Relaxed structures from a DFT study of the aqueous cleavage of the Sn-O bond of Sn(OH)3-OSn(OH)3 (a cluster model of SnO2) by acid hydrolysis with H3O⁺; 2 further explicit waters, hydrolysis

They can include metastable forms and fragments. Learned potentials proposed many of the starting structures.

The reactants' complex (13 H, 10 O and 2 Sn atoms, charge +1, singlet), relaxed in B3LYP-D4 in a continuum of water:
25
pbc="F F F"
O -0.369 3.12 1.34
Sn -1.124 1.275 1.397
O -2.689 1.554 2.645
O -0.133 -0.131 2.461
O 0.426 0.898 -0.078
Sn 1.151 -0.801 -1.036
O 1.428 -2.527 -2.003
O 0.932 0.308 -2.946
O -0.944 -1.209 -1.347
O 3.002 -0.075 -0.811
O 1.061 -1.751 0.9
O -2.294 0.519 -0.062
H -0.873 3.709 1.925
H -2.416 2.012 3.457
H -0.644 -0.45 3.223
H 2.375 -2.733 -2.069
H 1.051 1.273 -2.879
H -1.589 -0.578 -0.85
H 0.568 -1.189 1.609
H 1.074 1.622 -0.101
H 3.643 -0.567 -1.351
H 0.68 -2.646 0.909
H 0.092 0.17 -3.42
H -3.193 0.32 0.245
H -1.215 -2.124 -1.16

The products' complex (13 H, 10 O and 2 Sn atoms, charge +1, singlet), relaxed in B3LYP-D4 in a continuum of water:
25
pbc="F F F"
O -0.216 1.436 1.744
Sn 1.212 1.971 0.429
O 3.075 2.532 0.835
O 0.762 1.269 -1.417
O 1.881 -0.093 0.838
Sn -1.357 -1.93 -0.238
O -0.822 -3.564 -1.276
O -0.825 -0.615 -1.785
O -1.981 -0.138 0.782
O -3.28 -2.384 -0.137
O 0.06 -1.919 1.179
O 0.504 3.841 0.187
H -0.683 2.218 2.084
H 3.637 1.779 1.082
H 0.498 1.994 -2.009
H 0.142 -3.628 -1.372
H -0.526 -1.069 -2.594
H -2.648 0.404 0.327
H 0.523 -2.774 1.219
H 2.526 -0.451 0.204
H -3.45 -3.227 -0.589
H 1.168 -0.804 0.966
H -0.153 0.187 -1.597
H 1.218 4.465 -0.02
H -1.265 0.498 1.159
